Relaxed structures: I-43d Sc4C3(110) on F-43m AlSb(110)

3 cells of Sc4C3(110) on 4 of AlSb(110), with [1-1-1] along [001]; the film is strained by −1.0% and −1.0% in the plane and +0.8% along its normal. The learned potential PET-MAD placed the film on the substrate, for up to three pairs of terminations. DFT then relaxed up to 6 Å on each side of the interface, with the rest of the substrate held and the rest of the film rigid, and the same atoms of each slab alone.

The interface (44 Al, 81 C, 44 Sb and 108 Sc atoms), relaxed in r2SCAN+rVV10:
277
Lattice="0 6.1652 0 -17.4378 0 0 0 0 60.48" pbc="T T F"
Sb -15.262 1.735 7.209
Sb -10.903 1.735 7.209
Sb -6.543 1.735 7.209
Sb -2.184 1.735 7.209
Al -13.085 0.486 8.019
Al -8.726 0.486 8.019
Al -4.366 0.486 8.019
Al -0.007 0.486 8.019
Al -15.256 3.056 9.537
Al -10.896 3.056 9.537
Al -6.537 3.056 9.537
Al -2.177 3.056 9.537
Sb -17.436 4.606 9.675
Sb -13.076 4.606 9.675
Sb -8.717 4.606 9.675
Sb -4.357 4.606 9.675
Al -13.079 0.02 11.835
Al -8.72 0.02 11.835
Al -4.36 0.02 11.835
Al -0.001 0.02 11.835
Sb -15.256 1.57 11.789
Sb -10.897 1.57 11.789
Sb -6.538 1.57 11.789
Sb -2.178 1.57 11.789
Al -15.258 3.083 13.992
Al -10.899 3.083 13.992
Al -6.539 3.083 13.992
Al -2.18 3.083 13.992
Sb -13.078 4.624 13.992
Sb -8.719 4.624 13.992
Sb -4.359 4.624 13.992
Sb 0 4.624 13.992
Al -13.078 0 16.172
Al -8.719 0 16.172
Al -4.359 0 16.172
Al 0 0 16.172
Sb -15.258 1.541 16.172
Sb -10.899 1.541 16.172
Sb -6.539 1.541 16.172
Sb -2.18 1.541 16.172
Al -15.258 3.083 18.351
Al -10.899 3.083 18.351
Al -6.539 3.083 18.351
Al -2.18 3.083 18.351
Sb -13.078 4.624 18.351
Sb -8.719 4.624 18.351
Sb -4.359 4.624 18.351
Sb 0 4.624 18.351
Al -13.078 0 20.531
Al -8.719 0 20.531
Al -4.359 0 20.531
Al 0 0 20.531
Sb -15.258 1.541 20.531
Sb -10.899 1.541 20.531
Sb -6.539 1.541 20.531
Sb -2.18 1.541 20.531
Al -15.258 3.083 22.711
Al -10.899 3.083 22.711
Al -6.539 3.083 22.711
Al -2.18 3.083 22.711
Sb -13.078 4.624 22.711
Sb -8.719 4.624 22.711
Sb -4.359 4.624 22.711
Sb 0 4.624 22.711
Sb -6.519 1.44 24.781
Sb -15.298 1.515 24.837
Sb -10.924 1.53 24.812
Al -13.098 0.012 24.868
Sb -2.177 1.557 24.895
Al -8.753 6.154 24.886
Al -4.319 6.115 24.978
Al -0.026 6.13 24.999
Al -6.513 3.053 26.848
Al -11.053 3.093 26.933
Al -15.287 3.176 26.892
Al -2.119 3.153 27.034
Sb -8.749 4.481 26.992
Sb -13.168 4.752 27.088
Sb -4.386 4.598 27.292
Sb -17.413 4.749 27.372
Sb -6.622 1.246 28.74
Sb -10.885 1.169 28.767
Sb -2.402 1.333 28.95
Sb -15.164 2.055 29.219
Al -13.263 0.303 29.319
Al -8.714 5.832 29.332
Al -4.474 6.031 29.748
Sc -9.071 2.899 30.092
Al -0.943 5.757 30.192
Sc -15.486 5.031 30.274
Sc -3.908 3.315 30.463
Sc -0.207 2.703 30.599
Sc -11.248 5.098 30.978
C -13.504 5.479 30.97
C -1.848 4.281 31.052
Sc -6.34 1.034 31.544
C -7.535 2.857 31.496
C -4.89 5.176 31.496
C -17.389 0.716 31.591
C -10.615 3.148 31.791
Sc -13.881 3.315 32.249
C -15.992 3.878 32.165
Sc -2.276 1.154 32.397
C -4.319 2.128 32.372
Sc -8.399 4.97 32.402
C -10.236 6.045 32.75
Sc -5.929 3.592 32.823
Sc -0.223 5.075 32.837
Sc -11.733 1.33 32.884
Sc -2.967 4.132 32.944
Sc -14.587 6.061 32.893
Sc -8.909 2.02 32.982
Sc -16.726 2.017 33.358
Sc -4.886 0.107 33.62
C -7.187 0.506 33.61
Sc -10.968 4.192 33.722
C -1.421 2.722 33.791
C -13.209 4.683 33.885
C -14.155 1.766 34.028
C -2.578 5.982 34.183
C -8.337 3.785 34.298
C -16.696 5.935 34.784
C -10.919 1.899 34.899
C -5.027 3.998 34.868
Sc -9.526 0.129 35.005
Sc -3.652 2.237 35.009
Sc -15.3 4.198 34.987
Sc -1.064 0.939 35.445
Sc -6.853 1.939 35.414
Sc -12.774 2.971 35.489
Sc -1.014 4.007 35.524
Sc -6.896 5.054 35.477
Sc -12.686 6.069 35.504
Sc -15.311 1.104 35.923
Sc -9.466 3.154 36.081
Sc -3.63 5.244 36.06
C -5.055 0.83 36.175
C -16.681 2.885 36.175
C -10.868 4.94 36.175
C -8.34 0.834 36.79
C -2.528 2.889 36.79
C -14.153 4.945 36.79
C -13.056 1.853 37.402
C -7.244 3.908 37.402
C -1.431 5.963 37.402
Sc -10.938 1.13 37.559
Sc -5.125 3.185 37.559
Sc -16.751 5.24 37.559
Sc -6.022 0.096 38.074
Sc -3.115 1.123 38.064
Sc -0.209 2.151 38.074
Sc -14.74 3.178 38.064
Sc -11.835 4.207 38.074
Sc -8.927 5.233 38.064
Sc -13.843 0.104 38.58
Sc -8.031 2.159 38.58
Sc -2.218 4.214 38.58
C -15.964 0.826 38.734
C -10.151 2.881 38.734
C -4.339 4.936 38.734
C -5.442 1.866 39.35
C -17.067 3.921 39.35
C -11.255 5.976 39.35
C -2.155 1.852 39.969
C -13.78 3.907 39.969
C -7.968 5.962 39.969
Sc -0.764 0.099 40.125
Sc -12.389 2.154 40.125
Sc -6.576 4.209 40.125
Sc -9.778 0.943 40.627
Sc -15.589 1.972 40.638
Sc -3.965 2.998 40.627
Sc -9.776 4.027 40.638
Sc -15.591 5.053 40.627
Sc -3.964 6.082 40.638
Sc -6.579 1.126 41.143
Sc -0.767 3.181 41.143
Sc -12.392 5.236 41.143
C -13.774 0.83 41.303
C -7.962 2.885 41.303
C -2.149 4.94 41.303
C -17.059 0.834 41.917
C -11.247 2.889 41.917
C -5.434 4.945 41.917
C -4.337 1.853 42.53
C -15.963 3.908 42.53
C -10.15 5.963 42.53
Sc -2.219 1.13 42.686
Sc -13.844 3.185 42.686
Sc -8.032 5.24 42.686
Sc -14.741 0.096 43.202
Sc -11.833 1.123 43.192
Sc -8.928 2.151 43.202
Sc -6.021 3.178 43.192
Sc -3.116 4.207 43.202
Sc -0.208 5.233 43.192
Sc -5.124 0.104 43.707
Sc -16.75 2.159 43.707
Sc -10.937 4.214 43.707
C -7.245 0.826 43.861
C -1.433 2.881 43.861
C -13.058 4.936 43.861
C -14.161 1.866 44.477
C -8.349 3.921 44.477
C -2.536 5.976 44.477
C -10.874 1.852 45.096
C -5.061 3.907 45.096
C -16.686 5.962 45.096
Sc -9.483 0.099 45.252
Sc -3.67 2.154 45.252
Sc -15.295 4.209 45.252
Sc -1.059 0.943 45.755
Sc -6.87 1.972 45.766
Sc -12.684 2.998 45.755
Sc -1.057 4.027 45.766
Sc -6.872 5.053 45.755
Sc -12.682 6.082 45.766
Sc -15.298 1.126 46.27
Sc -9.486 3.181 46.27
Sc -3.673 5.236 46.27
C -5.055 0.83 46.43
C -16.681 2.885 46.43
C -10.868 4.94 46.43
C -8.34 0.834 47.045
C -2.528 2.889 47.045
C -14.153 4.945 47.045
C -13.056 1.853 47.657
C -7.244 3.908 47.657
C -1.431 5.963 47.657
Sc -10.938 1.13 47.813
Sc -5.125 3.185 47.813
Sc -16.751 5.24 47.813
Sc -3.101 1.09 48.279
Sc -14.726 3.145 48.279
Sc -8.914 5.2 48.279
Sc -6.038 0.105 48.358
Sc -0.225 2.16 48.358
Sc -11.85 4.215 48.358
Sc -13.838 0.084 48.794
Sc -8.025 2.139 48.794
Sc -2.213 4.194 48.794
C -15.969 0.828 48.999
C -10.157 2.883 48.999
C -4.344 4.938 48.999
C -5.552 1.909 49.708
C -17.177 3.964 49.708
C -11.365 6.019 49.708
C -2.056 1.932 50.004
C -13.681 3.987 50.004
C -7.869 6.042 50.004
Sc -0.78 0.087 50.383
Sc -12.406 2.142 50.383
Sc -6.593 4.197 50.383
Sc -9.668 0.88 50.797
Sc -3.856 2.935 50.797
Sc -15.481 4.99 50.797
Sc -15.679 2.013 50.943
Sc -9.866 4.068 50.943
Sc -4.053 6.123 50.943
Sc -6.741 1.115 51.512
Sc -0.928 3.17 51.512
Sc -12.553 5.226 51.512
C -14.002 0.856 51.784
C -8.19 2.912 51.784
C -2.377 4.967 51.784
C -17.261 1.003 52.163
C -11.449 3.058 52.163
C -5.636 5.113 52.163
C -9.316 0.039 52.775
C -3.504 2.094 52.775
C -15.129 4.149 52.775
Sc -1.897 0.656 52.998
Sc -13.522 2.711 52.998
Sc -7.71 4.766 52.998
Sc -15.521 0.005 53.297
Sc -9.709 2.06 53.297
Sc -3.896 4.115 53.297

The strained slab of I-43d Sc4C3(110) alone (81 C and 108 Sc atoms), relaxed in r2SCAN+rVV10:
189
Lattice="0 6.1652 0 -17.4378 0 0 0 0 35.84" pbc="T T F"
Sc -9.951 1.718 6.532
Sc -4.139 3.771 6.532
Sc -15.763 5.828 6.532
Sc -5.996 0.978 6.778
Sc -0.182 3.033 6.776
Sc -11.809 5.088 6.778
C -7.914 1.949 7.079
C -2.101 4 7.079
C -13.726 6.06 7.08
C -17.303 0.979 7.631
C -11.49 3.034 7.631
C -5.677 5.088 7.632
C -4.461 2.05 8.011
C -16.085 4.105 8.01
C -10.273 6.16 8.011
Sc -2.262 1.335 8.279
Sc -13.888 3.388 8.28
Sc -8.075 5.442 8.28
Sc -11.95 1.177 8.854
Sc -6.137 3.232 8.854
Sc -0.325 5.287 8.853
Sc -14.677 0.007 9.046
Sc -8.864 2.062 9.046
Sc -3.052 4.117 9.046
Sc -5.114 0.129 9.41
Sc -16.739 2.184 9.409
Sc -10.926 4.239 9.41
C -7.306 0.713 9.844
C -1.494 2.768 9.845
C -13.119 4.823 9.844
C -14.241 1.953 10.091
C -8.428 4.008 10.091
C -2.615 6.063 10.09
C -10.882 1.848 10.786
C -5.069 3.903 10.786
C -16.694 5.958 10.786
Sc -9.457 0.098 11.045
Sc -3.645 2.153 11.045
Sc -15.27 4.208 11.045
Sc -1.07 0.949 11.453
Sc -12.695 3.004 11.454
Sc -6.882 5.059 11.453
Sc -6.838 1.963 11.562
Sc -1.026 4.019 11.562
Sc -12.651 6.074 11.562
Sc -15.31 1.137 11.968
Sc -9.497 3.192 11.968
Sc -3.685 5.247 11.968
C -5.059 0.823 12.186
C -16.684 2.878 12.186
C -10.871 4.933 12.186
C -8.344 0.828 12.801
C -2.531 2.882 12.801
C -14.156 4.938 12.801
C -13.059 1.846 13.413
C -7.247 3.901 13.413
C -1.434 5.956 13.413
Sc -10.941 1.123 13.57
Sc -5.129 3.178 13.57
Sc -16.754 5.233 13.57
Sc -6.025 0.089 14.086
Sc -3.118 1.116 14.075
Sc -0.213 2.144 14.086
Sc -14.743 3.171 14.075
Sc -11.838 4.199 14.086
Sc -8.93 5.226 14.075
Sc -13.847 0.097 14.591
Sc -8.034 2.152 14.591
Sc -2.221 4.207 14.591
C -15.967 0.819 14.745
C -10.155 2.874 14.745
C -4.342 4.929 14.745
C -5.446 1.859 15.361
C -17.071 3.914 15.361
C -11.258 5.969 15.361
C -2.158 1.845 15.98
C -13.784 3.9 15.98
C -7.971 5.955 15.98
Sc -0.767 0.092 16.136
Sc -12.392 2.147 16.136
Sc -6.58 4.202 16.136
Sc -9.781 0.936 16.638
Sc -15.592 1.965 16.649
Sc -3.969 2.991 16.638
Sc -9.78 4.02 16.649
Sc -15.594 5.046 16.638
Sc -3.967 6.075 16.649
Sc -6.583 1.119 17.154
Sc -0.77 3.174 17.154
Sc -12.395 5.229 17.154
C -13.778 0.823 17.314
C -7.965 2.878 17.314
C -2.152 4.933 17.314
C -17.063 0.828 17.928
C -11.25 2.882 17.928
C -5.437 4.938 17.928
C -4.341 1.846 18.541
C -15.966 3.901 18.541
C -10.153 5.956 18.541
Sc -2.222 1.123 18.697
Sc -13.848 3.178 18.697
Sc -8.035 5.233 18.697
Sc -14.744 0.089 19.213
Sc -11.837 1.116 19.203
Sc -8.932 2.144 19.213
Sc -6.024 3.171 19.203
Sc -3.119 4.199 19.213
Sc -0.211 5.226 19.203
Sc -5.128 0.097 19.718
Sc -16.753 2.152 19.718
Sc -10.94 4.207 19.718
C -7.248 0.819 19.872
C -1.436 2.874 19.872
C -13.061 4.929 19.872
C -14.164 1.859 20.488
C -8.352 3.914 20.488
C -2.539 5.969 20.488
C -10.877 1.845 21.107
C -5.065 3.9 21.107
C -16.69 5.955 21.107
Sc -9.486 0.092 21.263
Sc -3.673 2.147 21.263
Sc -15.299 4.202 21.263
Sc -1.062 0.936 21.766
Sc -6.873 1.965 21.777
Sc -12.688 2.991 21.766
Sc -1.061 4.02 21.777
Sc -6.875 5.046 21.766
Sc -12.686 6.075 21.777
Sc -15.301 1.119 22.281
Sc -9.489 3.174 22.281
Sc -3.676 5.229 22.281
C -5.059 0.823 22.441
C -16.684 2.878 22.441
C -10.871 4.933 22.441
C -8.344 0.828 23.056
C -2.531 2.882 23.056
C -14.156 4.938 23.056
C -13.059 1.846 23.668
C -7.247 3.901 23.668
C -1.434 5.956 23.668
Sc -10.941 1.123 23.825
Sc -5.129 3.178 23.825
Sc -16.754 5.233 23.825
Sc -3.104 1.083 24.29
Sc -14.729 3.138 24.29
Sc -8.917 5.193 24.29
Sc -6.041 0.098 24.369
Sc -0.228 2.153 24.369
Sc -11.854 4.208 24.369
Sc -13.841 0.077 24.805
Sc -8.029 2.132 24.805
Sc -2.216 4.187 24.805
C -15.973 0.821 25.01
C -10.16 2.876 25.01
C -4.348 4.931 25.01
C -5.555 1.902 25.719
C -17.18 3.957 25.719
C -11.368 6.012 25.719
C -2.059 1.925 26.015
C -13.684 3.98 26.015
C -7.872 6.035 26.015
Sc -0.784 0.08 26.394
Sc -12.409 2.135 26.394
Sc -6.596 4.191 26.394
Sc -9.672 0.873 26.808
Sc -3.859 2.928 26.808
Sc -15.484 4.983 26.808
Sc -15.682 2.006 26.954
Sc -9.869 4.061 26.954
Sc -4.057 6.116 26.954
Sc -6.744 1.108 27.523
Sc -0.931 3.163 27.523
Sc -12.557 5.218 27.523
C -14.005 0.85 27.795
C -8.193 2.905 27.795
C -2.38 4.96 27.795
C -17.265 0.996 28.174
C -11.452 3.051 28.174
C -5.639 5.106 28.174
C -9.32 0.032 28.786
C -3.507 2.087 28.786
C -15.132 4.142 28.786
Sc -1.9 0.649 29.01
Sc -13.525 2.704 29.01
Sc -7.713 4.759 29.01
Sc -9.712 2.053 29.308
Sc -3.9 4.108 29.308
Sc -15.525 6.163 29.308

The interface (44 Al, 81 C, 44 Sb and 108 Sc atoms), relaxed in r2SCAN+rVV10:
277
Lattice="0 6.1652 0 -17.4378 0 0 0 0 60.48" pbc="T T F"
Sb -15.262 1.735 6.932
Sb -10.903 1.735 6.932
Sb -6.543 1.735 6.932
Sb -2.184 1.735 6.932
Al -13.085 0.486 7.742
Al -8.726 0.486 7.742
Al -4.366 0.486 7.742
Al -0.007 0.486 7.742
Al -15.256 3.056 9.26
Al -10.896 3.056 9.26
Al -6.537 3.056 9.26
Al -2.177 3.056 9.26
Sb -17.436 4.606 9.399
Sb -13.076 4.606 9.399
Sb -8.717 4.606 9.399
Sb -4.357 4.606 9.399
Sb -15.256 1.57 11.513
Sb -10.897 1.57 11.513
Sb -6.538 1.57 11.513
Sb -2.178 1.57 11.513
Al -13.079 0.02 11.558
Al -8.72 0.02 11.558
Al -4.36 0.02 11.558
Al -0.001 0.02 11.558
Al -15.258 3.083 13.715
Al -10.899 3.083 13.715
Al -6.539 3.083 13.715
Al -2.18 3.083 13.715
Sb -13.078 4.624 13.715
Sb -8.719 4.624 13.715
Sb -4.359 4.624 13.715
Sb 0 4.624 13.715
Al -13.078 0 15.895
Al -8.719 0 15.895
Al -4.359 0 15.895
Al 0 0 15.895
Sb -15.258 1.541 15.895
Sb -10.899 1.541 15.895
Sb -6.539 1.541 15.895
Sb -2.18 1.541 15.895
Al -15.258 3.083 18.075
Al -10.899 3.083 18.075
Al -6.539 3.083 18.075
Al -2.18 3.083 18.075
Sb -13.078 4.624 18.075
Sb -8.719 4.624 18.075
Sb -4.359 4.624 18.075
Sb 0 4.624 18.075
Al -13.078 0 20.254
Al -8.719 0 20.254
Al -4.359 0 20.254
Al 0 0 20.254
Sb -15.258 1.541 20.254
Sb -10.899 1.541 20.254
Sb -6.539 1.541 20.254
Sb -2.18 1.541 20.254
Al -15.258 3.083 22.434
Al -10.899 3.083 22.434
Al -6.539 3.083 22.434
Al -2.18 3.083 22.434
Sb -13.078 4.624 22.434
Sb -8.719 4.624 22.434
Sb -4.359 4.624 22.434
Sb 0 4.624 22.434
Al -4.354 0.094 24.505
Sb -2.124 1.531 24.545
Al -8.764 0.013 24.579
Sb -15.255 1.539 24.6
Sb -10.949 1.539 24.611
Sb -6.579 1.515 24.584
Al -17.407 6.107 24.712
Al -13.105 6.135 24.697
Al -2.124 3.228 26.579
Sb -4.374 4.663 26.572
Al -6.48 3.082 26.712
Al -15.345 3.156 26.713
Sb -8.741 4.5 26.672
Al -11.042 3.074 26.783
Sb -13.148 4.724 27.041
Sb -0.001 4.761 27.046
Sb -2.418 1.577 28.574
Al -8.566 6.139 28.694
Sb -15.27 1.71 28.927
Sb -10.802 1.557 28.971
Sb -6.325 1.59 29.001
Al -4.499 5.698 29.004
Al -12.612 5.872 29.63
Al -0.286 1.863 30.085
Sc -16.359 5.465 30.082
Sc -10.076 4.119 30.322
Sc -3.96 2.788 30.72
Sc -13.97 3.407 30.898
Sc -2.449 5.861 30.899
Sc -8.488 1.438 31.046
C -6.333 2.445 31.032
C -12.033 4.69 31.091
C -0.32 0.424 31.364
C -15.197 4.98 31.819
C -3.58 1.119 32.115
C -9.396 3.143 32.094
C -2.524 4.051 32.388
Sc -5.995 0.654 32.566
C -13.922 2.022 32.621
Sc -11.779 2.71 32.671
Sc -7.141 3.876 32.684
Sc -0.362 4.731 32.709
C -8.162 6.155 32.696
Sc -15.769 0.786 32.875
Sc -12.907 5.896 32.891
Sc -1.343 1.743 33.036
Sc -9.989 5.003 33.209
Sc -4.243 2.836 33.413
Sc -14.934 3.764 33.671
Sc -3.306 5.768 33.742
C -11.202 0.989 33.925
Sc -9.033 1.771 33.866
C -17.104 3.02 33.922
C -5.439 5.084 33.909
C -6.464 2.088 34.345
C -12.289 4.143 34.376
C -0.829 6.068 34.446
C -14.912 6.127 34.939
Sc -13.459 1.665 35.108
C -9.104 4.113 35.146
Sc -7.612 5.744 35.122
C -3.267 2.069 35.188
Sc -1.804 3.754 35.235
Sc -5.092 0.875 35.705
Sc -16.647 1.855 35.693
Sc -10.913 2.943 35.711
Sc -16.693 4.986 35.671
Sc -5.061 3.971 35.78
Sc -10.861 6 35.756
Sc -13.49 4.82 36.132
Sc -1.853 0.704 36.233
Sc -7.647 2.771 36.195
C -9.04 1 36.375
C -14.853 3.055 36.375
C -3.228 5.11 36.375
C -12.325 0.995 36.99
C -0.7 3.05 36.99
C -6.513 5.105 36.99
C -5.416 2.032 37.602
C -11.228 4.087 37.602
C -17.041 6.142 37.602
Sc -14.923 0.7 37.759
Sc -3.298 2.755 37.759
Sc -9.11 4.81 37.759
Sc -7.099 0.706 38.264
Sc -10.007 1.733 38.274
Sc -12.912 2.761 38.264
Sc -15.819 3.788 38.274
Sc -1.287 4.816 38.264
Sc -4.194 5.843 38.274
Sc -0.39 1.726 38.78
Sc -6.203 3.781 38.78
Sc -12.015 5.836 38.78
C -2.511 1.004 38.934
C -8.324 3.059 38.934
C -14.136 5.114 38.934
C -15.24 2.018 39.55
C -3.614 4.073 39.55
C -9.427 6.128 39.55
C -11.952 2.033 40.169
C -0.327 4.088 40.169
C -6.14 6.143 40.169
Sc -4.749 1.731 40.325
Sc -10.561 3.786 40.325
Sc -16.374 5.841 40.325
Sc -13.763 0.887 40.827
Sc -7.948 1.913 40.838
Sc -2.138 2.942 40.827
Sc -13.761 3.968 40.838
Sc -7.95 4.997 40.827
Sc -2.136 6.023 40.838
Sc -10.564 0.704 41.343
Sc -16.377 2.759 41.343
Sc -4.752 4.814 41.343
C -0.321 1 41.502
C -6.134 3.055 41.502
C -11.947 5.11 41.502
C -3.606 0.995 42.117
C -9.419 3.05 42.117
C -15.231 5.105 42.117
C -14.135 2.032 42.73
C -2.51 4.087 42.73
C -8.322 6.142 42.73
Sc -6.204 0.7 42.886
Sc -12.017 2.755 42.886
Sc -0.391 4.81 42.886
Sc -15.818 0.706 43.392
Sc -1.288 1.733 43.402
Sc -4.193 2.761 43.392
Sc -7.101 3.788 43.402
Sc -10.006 4.816 43.392
Sc -12.913 5.843 43.402
Sc -9.109 1.726 43.907
Sc -14.922 3.781 43.907
Sc -3.297 5.836 43.907
C -11.23 1.004 44.061
C -17.043 3.059 44.061
C -5.417 5.114 44.061
C -6.521 2.018 44.677
C -12.333 4.073 44.677
C -0.708 6.128 44.677
C -3.233 2.033 45.296
C -9.046 4.088 45.296
C -14.859 6.143 45.296
Sc -13.467 1.731 45.452
Sc -1.842 3.786 45.452
Sc -7.655 5.841 45.452
Sc -5.044 0.887 45.955
Sc -16.667 1.913 45.966
Sc -10.857 2.942 45.955
Sc -5.042 3.968 45.966
Sc -16.669 4.997 45.955
Sc -10.855 6.023 45.966
Sc -1.845 0.704 46.47
Sc -7.658 2.759 46.47
Sc -13.47 4.814 46.47
C -9.04 1 46.63
C -14.853 3.055 46.63
C -3.228 5.11 46.63
C -12.325 0.995 47.245
C -0.7 3.05 47.245
C -6.513 5.105 47.245
C -5.416 2.032 47.857
C -11.228 4.087 47.857
C -17.041 6.142 47.857
Sc -14.923 0.7 48.013
Sc -3.298 2.755 48.013
Sc -9.11 4.81 48.013
Sc -7.114 0.711 48.461
Sc -10.03 1.726 48.523
Sc -12.927 2.766 48.461
Sc -15.843 3.781 48.523
Sc -1.301 4.822 48.461
Sc -4.218 5.836 48.523
Sc -0.398 1.786 49.029
Sc -6.211 3.841 49.029
Sc -12.023 5.896 49.029
C -2.472 0.95 49.084
C -8.284 3.005 49.084
C -14.097 5.06 49.084
C -15.297 2.006 49.81
C -3.672 4.061 49.81
C -9.484 6.116 49.81
C -11.996 2.02 50.312
C -0.37 4.075 50.312
C -6.183 6.13 50.312
Sc -4.824 1.754 50.571
Sc -10.637 3.809 50.571
Sc -16.45 5.864 50.571
Sc -7.885 1.895 50.918
Sc -13.698 3.95 50.918
Sc -2.072 6.005 50.918
Sc -13.726 0.891 51.355
Sc -2.101 2.946 51.355
Sc -7.913 5.001 51.355
Sc -10.577 0.862 51.618
Sc -16.39 2.917 51.618
Sc -4.765 4.972 51.618
C -0.333 1.048 51.923
C -6.146 3.103 51.923
C -11.959 5.158 51.923
C -3.548 1.046 52.243
C -9.36 3.101 52.243
C -15.173 5.156 52.243
C -8.827 0.145 52.913
C -14.639 2.2 52.913
C -3.014 4.255 52.913
Sc -16.074 0.621 53.39
Sc -4.448 2.676 53.39
Sc -10.261 4.731 53.39
Sc -8.143 2.015 53.587
Sc -13.956 4.07 53.587
Sc -2.33 6.125 53.587

The strained slab of I-43d Sc4C3(110) alone (81 C and 108 Sc atoms), relaxed in r2SCAN+rVV10:
189
Lattice="0 6.1652 0 -17.4378 0 0 0 0 36" pbc="T T F"
Sc -15.791 0.558 6.532
Sc -4.174 2.605 6.526
Sc -9.976 4.669 6.534
Sc -8.151 1.747 6.707
Sc -13.96 3.803 6.707
Sc -2.336 5.856 6.708
C -0.37 0.507 7.188
C -6.186 2.56 7.188
C -11.994 4.617 7.189
C -3.606 1.059 7.838
C -9.418 3.113 7.84
C -15.229 5.17 7.839
C -14.157 2.043 8.116
C -2.529 4.099 8.122
C -8.347 6.151 8.115
Sc -6.078 0.643 8.453
Sc -11.889 2.698 8.452
Sc -0.263 4.755 8.454
Sc -1.318 1.796 8.748
Sc -7.133 3.848 8.749
Sc -12.944 5.905 8.748
Sc -15.892 0.799 9.178
Sc -4.265 2.856 9.174
Sc -10.082 4.907 9.179
Sc -9.132 1.656 9.514
Sc -14.943 3.712 9.513
Sc -3.318 5.77 9.515
C -11.285 0.995 9.801
C -17.096 3.05 9.8
C -5.472 5.105 9.8
C -6.554 2 10.257
C -12.364 4.056 10.257
C -0.738 6.112 10.258
C -14.913 0.039 10.977
C -3.288 2.094 10.974
C -9.101 4.149 10.978
Sc -13.427 1.705 11.082
Sc -1.802 3.76 11.081
Sc -7.615 5.815 11.082
Sc -5.078 0.887 11.56
Sc -10.89 2.941 11.561
Sc -16.703 4.997 11.561
Sc -16.69 1.923 11.653
Sc -5.065 3.978 11.652
Sc -10.877 6.033 11.653
Sc -1.865 0.704 12.034
Sc -7.679 2.758 12.034
Sc -13.491 4.813 12.034
C -9.056 1.016 12.259
C -14.868 3.071 12.259
C -3.243 5.126 12.259
C -12.341 1.011 12.874
C -0.716 3.066 12.874
C -6.528 5.122 12.874
C -5.431 2.048 13.486
C -11.244 4.103 13.486
C -17.057 6.158 13.486
Sc -14.938 0.716 13.643
Sc -3.313 2.771 13.643
Sc -9.126 4.826 13.643
Sc -7.115 0.723 14.148
Sc -12.928 2.778 14.148
Sc -1.302 4.833 14.148
Sc -10.022 1.75 14.158
Sc -15.835 3.805 14.158
Sc -4.21 5.86 14.158
Sc -0.406 1.742 14.664
Sc -6.218 3.797 14.664
Sc -12.031 5.852 14.664
C -2.527 1.02 14.818
C -8.339 3.075 14.818
C -14.152 5.13 14.818
C -15.255 2.035 15.434
C -3.63 4.09 15.434
C -9.443 6.145 15.434
C -11.968 2.049 16.053
C -0.343 4.104 16.053
C -6.155 6.159 16.053
Sc -4.764 1.747 16.209
Sc -10.577 3.802 16.209
Sc -16.389 5.857 16.209
Sc -13.778 0.903 16.711
Sc -7.964 1.929 16.722
Sc -2.153 2.958 16.711
Sc -13.777 3.984 16.722
Sc -7.966 5.013 16.711
Sc -2.151 6.039 16.722
Sc -10.58 0.72 17.227
Sc -16.392 2.775 17.227
Sc -4.767 4.83 17.227
C -0.337 1.016 17.387
C -6.15 3.071 17.387
C -11.962 5.126 17.387
C -3.622 1.011 18.001
C -9.434 3.066 18.001
C -15.247 5.122 18.001
C -14.15 2.048 18.613
C -2.525 4.103 18.613
C -8.338 6.158 18.613
Sc -6.22 0.716 18.77
Sc -12.032 2.771 18.77
Sc -0.407 4.826 18.77
Sc -15.834 0.723 19.276
Sc -1.304 1.75 19.286
Sc -4.209 2.778 19.276
Sc -7.116 3.805 19.286
Sc -10.021 4.833 19.276
Sc -12.929 5.86 19.286
Sc -9.125 1.742 19.791
Sc -14.937 3.797 19.791
Sc -3.312 5.852 19.791
C -11.245 1.02 19.945
C -17.058 3.075 19.945
C -5.433 5.13 19.945
C -6.536 2.035 20.561
C -12.349 4.09 20.561
C -0.724 6.145 20.561
C -3.249 2.049 21.18
C -9.062 4.104 21.18
C -14.874 6.159 21.18
Sc -13.483 1.747 21.336
Sc -1.858 3.802 21.336
Sc -7.67 5.857 21.336
Sc -5.059 0.903 21.839
Sc -16.683 1.929 21.849
Sc -10.872 2.958 21.839
Sc -5.058 3.984 21.849
Sc -16.685 5.013 21.839
Sc -10.87 6.039 21.849
Sc -1.861 0.72 22.354
Sc -7.673 2.775 22.354
Sc -13.486 4.83 22.354
C -9.056 1.016 22.514
C -14.868 3.071 22.514
C -3.243 5.126 22.514
C -12.341 1.011 23.128
C -0.716 3.066 23.128
C -6.528 5.122 23.128
C -5.431 2.048 23.741
C -11.244 4.103 23.741
C -17.057 6.158 23.741
Sc -14.938 0.716 23.897
Sc -3.313 2.771 23.897
Sc -9.126 4.826 23.897
Sc -7.13 0.728 24.345
Sc -12.942 2.783 24.345
Sc -1.317 4.838 24.345
Sc -10.046 1.742 24.407
Sc -15.858 3.797 24.407
Sc -4.233 5.852 24.407
Sc -0.414 1.802 24.913
Sc -6.226 3.857 24.913
Sc -12.039 5.912 24.913
C -2.487 0.966 24.968
C -8.3 3.021 24.968
C -14.112 5.076 24.968
C -15.312 2.022 25.693
C -3.687 4.077 25.693
C -9.5 6.132 25.693
C -12.011 2.037 26.196
C -0.386 4.092 26.196
C -6.199 6.147 26.196
Sc -4.84 1.77 26.455
Sc -10.653 3.825 26.455
Sc -16.465 5.88 26.455
Sc -7.901 1.911 26.802
Sc -13.713 3.966 26.802
Sc -2.088 6.022 26.802
Sc -13.742 0.908 27.239
Sc -2.116 2.963 27.239
Sc -7.929 5.018 27.239
Sc -10.593 0.878 27.502
Sc -16.405 2.933 27.502
Sc -4.78 4.988 27.502
C -0.349 1.064 27.807
C -6.162 3.119 27.807
C -11.974 5.174 27.807
C -3.563 1.062 28.127
C -9.376 3.117 28.127
C -15.188 5.172 28.127
C -8.842 0.162 28.797
C -14.655 2.216 28.797
C -3.03 4.272 28.797
Sc -16.089 0.637 29.274
Sc -4.464 2.692 29.274
Sc -10.277 4.747 29.274
Sc -8.159 2.031 29.471
Sc -13.971 4.086 29.471
Sc -2.346 6.141 29.471
